Relaxed structures from a DFT study of interstitial W at the 30° Shockley partial in Si (Fd-3m)

They can include metastable forms and reference structures, such as a clean host or a free molecule. Learned potentials proposed many of the starting structures, and made any amorphous part.

The defect in the dipole's cell (Si576W), relaxed in r2SCAN:
577
Lattice="20.5541 -18.8822 0.9265 19.5229 18.8822 -0.7957 0 0 15.3992" pbc="T T T"
Si 11.993 9.028 -0.313
Si 27.567 9.827 -0.266
Si 16.5 5.89 -0.153
Si 25.382 6.677 -0.174
Si 25.362 9.025 -0.184
Si 14.232 9.812 -0.2
Si 14.257 12.18 -0.177
Si 21.02 2.742 -0.052
Si 16.551 3.534 -0.089
Si 23.176 5.877 -0.134
Si 18.726 6.669 -0.126
Si 18.707 9.026 -0.139
Si 20.931 9.807 -0.136
Si 20.939 12.164 -0.105
Si 16.499 12.955 -0.113
Si 23.158 12.951 -0.132
Si 23.193 15.307 -0.065
Si 16.556 15.314 -0.038
Si 18.799 16.108 -0.015
Si 12.379 -0.41 0.137
Si 14.551 0.39 0.063
Si 25.776 -2.735 0.225
Si 12.42 -2.777 0.262
Si 28.094 -6.668 0.402
Si 10.288 -6.033 0.434
Si 10.282 -3.725 0.434
Si 30.335 -5.873 0.537
Si 30.373 -3.498 0.505
Si 8.048 -6.724 0.554
Si 5.877 -2.772 0.67
Si 5.95 -0.391 0.848
Si 32.621 -2.725 0.859
Si 3.786 0.41 0.941
Si 39.547 -0.406 1.067
Si 37.355 0.399 1.121
Si 4.063 2.765 1.162
Si 6.332 3.53 1.243
Si 32.817 -0.377 1.287
Si 6.377 5.894 1.319
Si 33.115 3.612 1.435
Si 33.134 5.95 1.48
Si 8.627 6.645 1.519
Si 28.701 6.721 1.608
Si 28.688 9.059 1.63
Si 10.882 9.825 1.593
Si 9.185 -0.623 1.715
Si 10.95 2.694 1.678
Si 30.908 2.875 1.651
Si 13.137 5.879 1.681
Si 26.505 5.9 1.736
Si 15.357 9.032 1.738
Si 24.252 9.804 1.749
Si 24.352 2.744 1.842
Si 13.175 3.516 1.76
Si 26.549 3.547 1.789
Si 19.843 5.883 1.807
Si 15.368 6.67 1.758
Si 22.061 6.663 1.792
Si 22.038 9.017 1.784
Si 17.59 9.811 1.784
Si 17.606 12.171 1.815
Si 24.253 12.152 1.775
Si 19.836 12.954 1.83
Si 28.825 -0.375 1.938
Si 24.476 0.39 1.921
Si 17.679 2.746 1.858
Si 19.896 3.529 1.861
Si 19.886 15.312 1.903
Si 22.111 16.108 1.884
Si 15.597 -0.397 2.036
Si 22.272 -0.399 1.969
Si 11.246 0.368 2.034
Si 17.803 0.394 1.994
Si 17.964 -16.114 2.097
Si 20.189 -15.318 2.079
Si 20.18 -3.534 2.105
Si 15.719 -2.751 2.124
Si 22.399 -2.751 2.108
Si 20.24 -12.961 2.15
Si 15.823 -12.154 2.204
Si 22.47 -12.177 2.167
Si 15.823 -9.806 2.228
Si 22.487 -9.818 2.195
Si 18.039 -9.023 2.19
Si 24.72 -9.039 2.242
Si 18.017 -6.671 2.176
Si 24.711 -6.677 2.22
Si 13.57 -5.903 2.24
Si 20.235 -5.888 2.165
Si 13.523 -3.551 2.189
Si 26.902 -3.526 2.2
Si 11.388 -9.062 2.347
Si 26.942 -5.889 2.293
Si 9.169 -2.882 2.326
Si 29.125 -2.704 2.305
Si 30.887 0.614 2.26
Si 29.203 -9.856 2.404
Si 11.375 -6.724 2.369
Si 31.461 -6.681 2.488
Si 6.942 -5.954 2.499
Si 6.96 -3.616 2.546
Si 33.705 -5.909 2.672
Si 7.255 0.366 2.697
Si 33.763 -3.544 2.759
Si 36.023 -2.774 2.83
Si 2.714 -0.405 2.859
Si 0.523 0.4 2.912
Si 36.288 -0.417 3.042
Si 34.123 0.384 3.132
Si 7.477 2.706 3.151
Si 34.199 2.766 3.309
Si 32.028 6.719 3.423
Si 9.748 3.431 3.535
Si 29.791 3.718 3.541
Si 9.754 5.821 3.477
Si 29.788 6.027 3.542
Si 11.998 9.019 3.543
Si 11.991 6.642 3.583
Si 27.582 9.813 3.583
Si 14.318 2.738 3.727
Si 27.652 2.77 3.714
Si 16.495 5.886 3.699
Si 23.182 5.886 3.715
Si 18.722 6.668 3.725
Si 25.391 6.681 3.667
Si 18.706 9.025 3.711
Si 25.367 9.029 3.662
Si 14.234 9.812 3.655
Si 20.931 9.808 3.713
Si 14.256 12.181 3.684
Si 20.944 12.166 3.743
Si 16.498 12.954 3.746
Si 23.166 12.953 3.717
Si 27.694 0.402 3.834
Si 21.025 2.745 3.794
Si 16.545 3.528 3.764
Si 23.232 3.533 3.762
Si 16.556 15.314 3.827
Si 23.213 15.311 3.781
Si 18.792 16.107 3.845
Si 18.952 -0.393 3.911
Si 25.523 -0.4 3.891
Si 14.44 0.388 3.945
Si 21.154 0.392 3.887
Si 21.275 -16.114 3.996
Si 16.883 -15.313 4.045
Si 23.517 -15.321 4.021
Si 16.844 -3.538 4.045
Si 19.049 -2.748 4.016
Si 12.227 -0.427 4.044
Si 16.917 -12.956 4.111
Si 23.575 -12.961 4.095
Si 19.137 -12.171 4.084
Si 19.145 -9.814 4.112
Si 21.369 -9.032 4.116
Si 21.35 -6.676 4.099
Si 16.902 -5.89 4.101
Si 23.575 -5.897 4.127
Si 23.521 -3.54 4.057
Si 12.414 -2.773 4.121
Si 25.741 -2.747 4.082
Si 25.818 -12.187 4.16
Si 12.509 -9.832 4.243
Si 25.844 -9.82 4.181
Si 14.713 -9.027 4.162
Si 14.693 -6.678 4.153
Si 28.092 -6.66 4.248
Si 28.084 -9.041 4.298
Si 10.245 -5.912 4.291
Si 10.223 -3.551 4.299
Si 30.342 -3.45 4.292
Si 8.046 -6.723 4.406
Si 30.33 -5.841 4.358
Si 5.916 -2.79 4.513
Si 6.13 -0.428 4.636
Si 32.629 -2.732 4.668
Si 3.922 0.392 4.745
Si 30.931 0.613 4.715
Si 32.983 -0.401 5.03
Si 39.491 -0.406 4.959
Si 37.299 0.398 5.025
Si 4.082 2.756 5.002
Si 6.346 3.52 5.076
Si 6.385 5.888 5.159
Si 33.133 3.615 5.254
Si 33.14 5.952 5.324
Si 30.932 2.865 5.37
Si 8.632 6.643 5.362
Si 10.876 9.839 5.434
Si 10.923 2.681 5.544
Si 13.129 5.868 5.539
Si 28.696 6.724 5.504
Si 28.688 9.061 5.503
Si 13.159 3.501 5.617
Si 26.536 3.557 5.631
Si 26.498 5.907 5.589
Si 15.362 6.662 5.61
Si 22.062 6.667 5.641
Si 15.357 9.025 5.59
Si 22.037 9.019 5.634
Si 17.59 9.806 5.635
Si 24.253 9.799 5.599
Si 24.249 12.148 5.63
Si 28.981 -0.353 5.688
Si 17.686 2.747 5.706
Si 24.34 2.752 5.694
Si 19.902 3.53 5.71
Si 19.846 5.884 5.655
Si 17.611 12.165 5.665
Si 19.841 12.952 5.678
Si 19.895 15.31 5.749
Si 22.123 16.109 5.727
Si 15.632 -0.399 5.843
Si 22.237 -0.399 5.841
Si 17.828 0.395 5.819
Si 24.429 0.398 5.799
Si 20.182 -15.317 5.936
Si 17.954 -16.115 5.956
Si 20.235 -12.96 6.003
Si 15.826 -12.153 6.049
Si 22.465 -12.173 6.019
Si 22.486 -9.814 6.045
Si 18.038 -9.024 6.042
Si 18.012 -6.672 6.03
Si 20.228 -5.89 6.017
Si 13.533 -3.554 6.038
Si 20.162 -3.536 5.953
Si 26.906 -3.512 6.041
Si 15.73 -2.752 5.965
Si 22.371 -2.752 5.953
Si 11.09 0.349 5.985
Si 15.822 -9.805 6.078
Si 24.72 -9.034 6.093
Si 24.713 -6.671 6.066
Si 13.576 -5.906 6.083
Si 26.948 -5.88 6.141
Si 29.139 -2.684 6.129
Si 29.203 -9.858 6.248
Si 11.388 -9.065 6.172
Si 11.379 -6.728 6.17
Si 31.447 -6.66 6.323
Si 9.142 -2.872 6.304
Si 6.936 -5.957 6.354
Si 6.942 -3.62 6.425
Si 33.692 -5.898 6.527
Si 33.733 -3.529 6.611
Si 35.996 -2.763 6.682
Si 2.776 -0.404 6.658
Si 0.583 0.4 6.724
Si 7.09 0.396 6.65
Si 36.151 -0.398 6.936
Si 9.141 -0.619 6.96
Si 33.943 0.424 7.043
Si 7.448 2.725 7.021
Si 34.159 2.785 7.165
Si 9.746 5.831 7.331
Si 32.03 6.719 7.27
Si 9.733 3.443 7.391
Si 29.847 3.545 7.373
Si 29.831 5.906 7.383
Si 11.984 6.653 7.432
Si 11.991 9.035 7.39
Si 27.568 9.828 7.433
Si 27.653 2.773 7.544
Si 16.502 5.889 7.549
Si 25.384 6.672 7.522
Si 25.364 9.022 7.515
Si 14.232 9.813 7.502
Si 14.255 12.182 7.529
Si 27.814 0.43 7.606
Si 14.333 2.736 7.574
Si 21.022 2.744 7.648
Si 16.552 3.533 7.612
Si 23.23 3.536 7.616
Si 23.174 5.887 7.568
Si 18.727 6.669 7.575
Si 18.708 9.025 7.563
Si 20.932 9.807 7.566
Si 20.94 12.164 7.597
Si 16.498 12.955 7.59
Si 23.159 12.951 7.569
Si 23.194 15.307 7.636
Si 25.614 -0.392 7.684
Si 16.553 15.314 7.667
Si 18.798 16.108 7.688
Si 21.289 -16.114 7.84
Si 12.38 -0.41 7.838
Si 18.916 -0.395 7.776
Si 14.552 0.39 7.765
Si 21.121 0.391 7.752
Si 16.861 -15.316 7.899
Si 23.529 -15.323 7.861
Si 23.581 -12.964 7.938
Si 19.131 -12.173 7.936
Si 21.354 -6.675 7.948
Si 16.839 -3.535 7.901
Si 23.509 -3.537 7.887
Si 19.046 -2.748 7.872
Si 25.716 -2.735 7.897
Si 16.908 -12.958 7.962
Si 25.823 -12.194 8.004
Si 19.145 -9.815 7.962
Si 25.845 -9.825 8.028
Si 14.708 -9.031 8.013
Si 21.368 -9.032 7.967
Si 14.683 -6.681 8.006
Si 16.894 -5.889 7.954
Si 23.579 -5.894 7.975
Si 12.422 -2.777 7.963
Si 12.494 -9.817 8.093
Si 28.085 -9.047 8.143
Si 28.085 -6.669 8.096
Si 10.289 -6.032 8.133
Si 10.283 -3.724 8.134
Si 30.368 -3.466 8.101
Si 30.323 -5.857 8.217
Si 8.048 -6.723 8.254
Si 5.877 -2.772 8.371
Si 32.619 -2.707 8.546
Si 5.951 -0.391 8.548
Si 3.786 0.411 8.641
Si 39.548 -0.406 8.769
Si 37.357 0.398 8.823
Si 4.064 2.766 8.862
Si 6.332 3.531 8.942
Si 32.816 -0.361 8.983
Si 6.377 5.896 9.018
Si 33.111 3.607 9.131
Si 33.132 5.947 9.177
Si 8.627 6.648 9.217
Si 30.902 2.863 9.341
Si 28.703 6.723 9.303
Si 28.689 9.06 9.328
Si 10.873 9.848 9.29
Si 9.185 -0.622 9.415
Si 10.95 2.695 9.378
Si 13.137 5.881 9.381
Si 26.509 5.9 9.437
Si 15.357 9.033 9.439
Si 24.254 9.801 9.449
Si 24.355 2.747 9.538
Si 13.174 3.517 9.46
Si 26.552 3.545 9.482
Si 19.844 5.882 9.508
Si 15.368 6.67 9.458
Si 22.062 6.663 9.497
Si 22.039 9.017 9.487
Si 17.59 9.811 9.484
Si 17.606 12.171 9.516
Si 24.254 12.15 9.475
Si 19.836 12.955 9.53
Si 28.803 -0.379 9.575
Si 24.493 0.395 9.596
Si 17.682 2.746 9.559
Si 19.899 3.528 9.563
Si 19.885 15.312 9.604
Si 22.111 16.108 9.584
Si 15.598 -0.398 9.738
Si 22.282 -0.391 9.667
Si 11.246 0.369 9.734
Si 17.804 0.393 9.699
Si 17.963 -16.115 9.796
Si 20.189 -15.319 9.778
Si 20.238 -12.962 9.849
Si 26.828 -3.56 9.814
Si 20.175 -3.532 9.807
Si 15.724 -2.752 9.824
Si 22.392 -2.744 9.797
Si 15.821 -12.156 9.903
Si 22.467 -12.18 9.866
Si 15.822 -9.806 9.927
Si 22.484 -9.822 9.894
Si 18.039 -9.024 9.89
Si 24.715 -9.046 9.942
Si 18.017 -6.67 9.876
Si 24.708 -6.686 9.914
Si 13.571 -5.903 9.94
Si 20.236 -5.887 9.865
Si 13.526 -3.55 9.889
Si 29.123 -2.771 9.902
Si 11.389 -9.061 10.046
Si 26.937 -5.905 9.991
Si 9.169 -2.882 10.026
Si 30.866 0.602 9.958
Si 29.201 -9.852 10.101
Si 11.376 -6.724 10.069
Si 31.443 -6.647 10.192
Si 6.943 -5.955 10.199
Si 6.961 -3.616 10.246
Si 33.694 -5.899 10.373
Si 7.256 0.367 10.396
Si 33.734 -3.534 10.465
Si 36.006 -2.771 10.528
Si 2.714 -0.405 10.559
Si 0.523 0.4 10.613
Si 36.283 -0.415 10.742
Si 34.121 0.393 10.831
Si 7.477 2.707 10.85
Si 34.2 2.772 11.007
Si 32.037 6.728 11.123
Si 9.748 3.434 11.235
Si 29.83 3.742 11.238
Si 9.753 5.825 11.176
Si 29.796 6.046 11.24
Si 11.993 9.029 11.238
Si 11.988 6.649 11.279
Si 27.583 9.812 11.283
Si 14.319 2.738 11.426
Si 27.678 2.849 11.438
Si 16.495 5.886 11.399
Si 23.185 5.879 11.418
Si 18.722 6.667 11.425
Si 25.393 6.676 11.369
Si 18.707 9.024 11.411
Si 25.369 9.026 11.363
Si 14.23 9.816 11.353
Si 20.931 9.808 11.414
Si 14.251 12.186 11.382
Si 20.945 12.166 11.443
Si 16.494 12.957 11.444
Si 23.167 12.953 11.416
Si 25.549 -0.4 11.539
Si 27.712 0.515 11.466
Si 21.03 2.743 11.495
Si 16.545 3.528 11.463
Si 23.241 3.523 11.465
Si 16.547 15.317 11.525
Si 23.214 15.31 11.48
Si 18.786 16.108 11.543
Si 18.961 -0.392 11.614
Si 14.439 0.388 11.645
Si 21.167 0.391 11.59
Si 21.274 -16.114 11.696
Si 16.884 -15.309 11.743
Si 23.517 -15.32 11.721
Si 16.849 -3.536 11.748
Si 25.661 -2.831 11.741
Si 19.056 -2.745 11.722
W 27.857 -1.888 11.707
Si 12.226 -0.427 11.744
Si 16.918 -12.953 11.81
Si 23.575 -12.961 11.794
Si 19.138 -12.169 11.783
Si 19.146 -9.812 11.812
Si 21.371 -9.033 11.817
Si 21.351 -6.676 11.8
Si 16.905 -5.888 11.802
Si 23.585 -5.915 11.832
Si 23.456 -3.558 11.778
Si 12.415 -2.773 11.82
Si 25.817 -12.187 11.86
Si 12.513 -9.825 11.942
Si 25.843 -9.819 11.881
Si 14.717 -9.022 11.862
Si 14.695 -6.675 11.853
Si 28.089 -6.666 11.943
Si 28.084 -9.042 11.997
Si 10.245 -5.913 11.991
Si 10.224 -3.552 11.998
Si 30.33 -3.438 12.001
Si 8.046 -6.724 12.106
Si 30.308 -5.826 12.077
Si 5.917 -2.79 12.212
Si 6.13 -0.428 12.335
Si 32.604 -2.706 12.378
Si 3.922 0.393 12.444
Si 30.918 0.637 12.4
Si 32.97 -0.377 12.725
Si 39.489 -0.405 12.658
Si 37.296 0.4 12.724
Si 4.082 2.757 12.701
Si 6.346 3.52 12.776
Si 6.385 5.888 12.859
Si 33.143 3.622 12.956
Si 33.144 5.958 13.025
Si 30.945 2.879 13.075
Si 8.631 6.646 13.062
Si 10.875 9.84 13.134
Si 10.922 2.681 13.243
Si 13.127 5.869 13.234
Si 28.7 6.724 13.207
Si 28.689 9.061 13.204
Si 13.159 3.502 13.314
Si 26.499 5.91 13.296
Si 15.361 6.662 13.308
Si 22.064 6.663 13.341
Si 15.355 9.026 13.286
Si 22.038 9.016 13.333
Si 17.589 9.807 13.333
Si 24.253 9.799 13.298
Si 24.249 12.147 13.329
Si 17.686 2.747 13.404
Si 24.349 2.724 13.395
Si 19.903 3.528 13.409
Si 26.533 3.558 13.364
Si 19.846 5.883 13.354
Si 17.61 12.166 13.362
Si 19.84 12.953 13.376
Si 19.894 15.311 13.445
Si 22.122 16.109 13.424
Si 15.633 -0.398 13.542
Si 22.266 -0.394 13.541
Si 29.07 -0.402 13.483
Si 17.83 0.395 13.518
Si 24.481 0.364 13.496
Si 20.182 -15.315 13.635
Si 17.953 -16.113 13.655
Si 20.237 -12.957 13.702
Si 22.467 -12.169 13.719
Si 15.83 -12.148 13.749
Si 22.493 -9.808 13.746
Si 18.041 -9.021 13.742
Si 18.016 -6.669 13.73
Si 20.233 -5.889 13.72
Si 13.533 -3.554 13.737
Si 20.163 -3.535 13.665
Si 15.73 -2.752 13.665
Si 22.374 -2.743 13.693
Si 11.088 0.35 13.684
Si 15.825 -9.801 13.778
Si 24.729 -9.027 13.796
Si 24.737 -6.66 13.774
Si 13.576 -5.906 13.782
Si 26.979 -5.867 13.838
Si 26.994 -3.502 13.778
Si 11.389 -9.065 13.872
Si 11.379 -6.728 13.87
Si 29.235 -2.682 13.935
Si 29.202 -9.854 13.95
Si 31.442 -6.66 14.029
Si 9.142 -2.872 14.004
Si 6.936 -5.958 14.053
Si 6.942 -3.62 14.124
Si 33.686 -5.893 14.224
Si 33.722 -3.523 14.311
Si 7.089 0.395 14.35
Si 35.988 -2.762 14.381
Si 2.776 -0.404 14.356
Si 0.583 0.4 14.422
Si 36.144 -0.397 14.634
Si 9.14 -0.62 14.659
Si 33.936 0.427 14.745
Si 7.448 2.725 14.72
Si 34.16 2.788 14.869
Si 9.746 5.83 15.03
Si 32.032 6.72 14.972
Si 9.732 3.442 15.091
Si 29.853 3.548 15.079
Si 29.833 5.908 15.087
Si 11.985 6.649 15.13
Si 27.841 0.418 15.332
Si 14.332 2.737 15.271
Si 27.665 2.764 15.264
Si 23.231 3.521 15.313
Si 25.637 -0.393 15.416
Si 21.128 0.389 15.448
Si 21.288 -16.114 15.539
Si 18.921 -0.395 15.472
Si 16.863 -15.314 15.601
Si 23.528 -15.323 15.561
Si 23.581 -12.963 15.638
Si 19.133 -12.171 15.636
Si 21.361 -6.671 15.649
Si 16.835 -3.535 15.602
Si 23.548 -3.531 15.608
Si 19.042 -2.748 15.577
Si 16.91 -12.956 15.662
Si 25.823 -12.195 15.705
Si 19.148 -9.813 15.662
Si 25.847 -9.827 15.73
Si 14.708 -9.03 15.713
Si 21.373 -9.029 15.667
Si 14.683 -6.68 15.706
Si 16.893 -5.889 15.654
Si 23.588 -5.889 15.676
Si 12.494 -9.816 15.793
Si 28.085 -9.046 15.849
